Relaxed crystal structures

Pb7O4(BO3)Br3 (C2/c), relaxed in r2SCAN:
{"group": "C2/c", "cell": {"a": 16.476, "b": 8.943, "c": 21.545, "beta": 98.27}, "sites": [["Pb", "8f", 0.0316, 0.1526, 0.9477], ["Pb", "8f", 0.0387, 0.2394, 0.1138], ["Pb", "8f", 0.1109, 0.461, 0.5147], ["Pb", "8f", 0.115, 0.368, 0.6816], ["Pb", "8f", 0.1424, 0.2312, 0.283], ["Pb", "8f", 0.1885, 0.0654, 0.5773], ["Pb", "8f", 0.2315, 0.1677, 0.8543], ["B", "8f", 0.2173, 0.0039, 0.7143], ["O", "8f", 0.0155, 0.3468, 0.0187], ["O", "8f", 0.065, 0.0446, 0.0496], ["O", "8f", 0.1019, 0.2614, 0.5884], ["O", "8f", 0.1424, 0.4222, 0.1234], ["O", "8f", 0.1901, 0.1067, 0.1718], ["O", "8f", 0.2289, 0.0311, 0.2776], ["O", "8f", 0.2317, 0.1463, 0.6945], ["Br", "4c", 0.25, 0.25, 0], ["Br", "4e", 0, 0.9642, 0.25], ["Br", "8f", 0.0737, 0.4627, 0.8491], ["Br", "8f", 0.1694, 0.1397, 0.4152]]}

TiMoB2O8 (I-4m2), relaxed in r2SCAN:
{"group": "I-4m2", "cell": {"a": 6.113, "c": 5.411}, "sites": [["Mo", "2a", 0, 0, 0], ["Ti", "2d", 0, 0.5, 0.75], ["B", "2b", 0, 0, 0.5], ["B", "2c", 0, 0.5, 0.25], ["O", "8i", 0.3187, 0, 0.9271], ["O", "8i", 0.1777, 0, 0.3205]]}

BiTiBO5 (P21/c), relaxed in r2SCAN:
{"group": "P2_1/a", "cell": {"a": 6.739, "b": 8.458, "c": 6.781, "beta": 110.61}, "sites": [["Bi", "4e", 0.2021, 0.4068, 0.3218], ["Ti", "4e", 0.5313, 0.2656, 0.8121], ["B", "4e", 0.7532, 0.4457, 0.2389], ["O", "4e", 0.7502, 0.324, 0.7256], ["O", "4e", 0.9109, 0.3455, 0.3963], ["O", "4e", 0.1051, 0.1627, 0.0775], ["O", "4e", 0.3773, 0.4625, 0.6655], ["O", "4e", 0.6305, 0.0496, 0.8575]]}

LaTiBO5 (P21/c), no spin, relaxed in r2SCAN:
{"group": "P2_1/a", "cell": {"a": 6.736, "b": 8.213, "c": 7.253, "beta": 107.88}, "sites": [["La", "4e", 0.2036, 0.4172, 0.3607], ["Ti", "4e", 0.5544, 0.2618, 0.8467], ["B", "4e", 0.7298, 0.4399, 0.2387], ["O", "4e", 0.7765, 0.3175, 0.7584], ["O", "4e", 0.87, 0.3564, 0.4092], ["O", "4e", 0.1177, 0.1912, 0.1008], ["O", "4e", 0.4302, 0.4662, 0.7043], ["O", "4e", 0.6408, 0.0405, 0.8476]]}

TiWB2O8 (I-4m2), relaxed in r2SCAN:
{"group": "I-4m2", "cell": {"a": 6.109, "c": 5.419}, "sites": [["W", "2a", 0, 0, 0], ["Ti", "2d", 0, 0.5, 0.75], ["B", "2b", 0, 0, 0.5], ["B", "2c", 0, 0.5, 0.25], ["O", "8i", 0.3181, 0, 0.9264], ["O", "8i", 0.1778, 0, 0.32]]}

Pb3Ti3O6(BO3)2 (P31m), relaxed in r2SCAN:
{"group": "P31m", "cell": {"a": 8.642, "c": 3.927}, "sites": [["Pb", "3c", 0.6046, 0, 0.06], ["Ti", "3c", 0.2409, 0, 0.511], ["B", "2b", "1/3", "2/3", 0.4459], ["O", "3c", 0.257, 0, 0.953], ["O", "3c", 0.8027, 0, 0.4645], ["O", "6d", 0.5113, 0.1735, 0.4327]]}

Sr3Ti3O6(BO3)2 (P-62m), no spin, relaxed in r2SCAN:
{"group": "P-62m", "cell": {"a": 8.641, "c": 3.747}, "sites": [["Sr", "3f", 0.4112, 0, 0], ["Ti", "3g", 0.7636, 0, 0.5], ["B", "2d", "1/3", "2/3", 0.5], ["O", "3f", 0.735, 0, 0], ["O", "3g", 0.2007, 0, 0.5], ["O", "6k", 0.1693, 0.6523, 0.5]]}

TiMoB2O8 (Pmma), no spin, relaxed in r2SCAN:
{"group": "Pmma", "cell": {"a": 6.124, "b": 6.098, "c": 5.426}, "sites": [["Mo", "2e", 0.25, 0, 0.8708], ["Ti", "2f", 0.25, 0.5, 0.6176], ["B", "2e", 0.25, 0, 0.3783], ["B", "2f", 0.25, 0.5, 0.1323], ["O", "4i", 0.0719, 0, 0.195], ["O", "4k", 0.25, 0.1756, 0.554], ["O", "4j", 0.0687, 0.5, 0.2991], ["O", "4k", 0.25, 0.3133, 0.9485]]}

TiWB2O8 (I-4), relaxed in r2SCAN:
{"group": "I-4", "cell": {"a": 4.328, "c": 9.998}, "sites": [["W", "2b", 0, 0, 0.5], ["Ti", "2d", 0, 0.5, 0.75], ["B", "2a", 0, 0, 0], ["B", "2c", 0, 0.5, 0.25], ["O", "8g", 0.2571, 0.1617, 0.0702], ["O", "8g", 0.7434, 0.343, 0.1755]]}
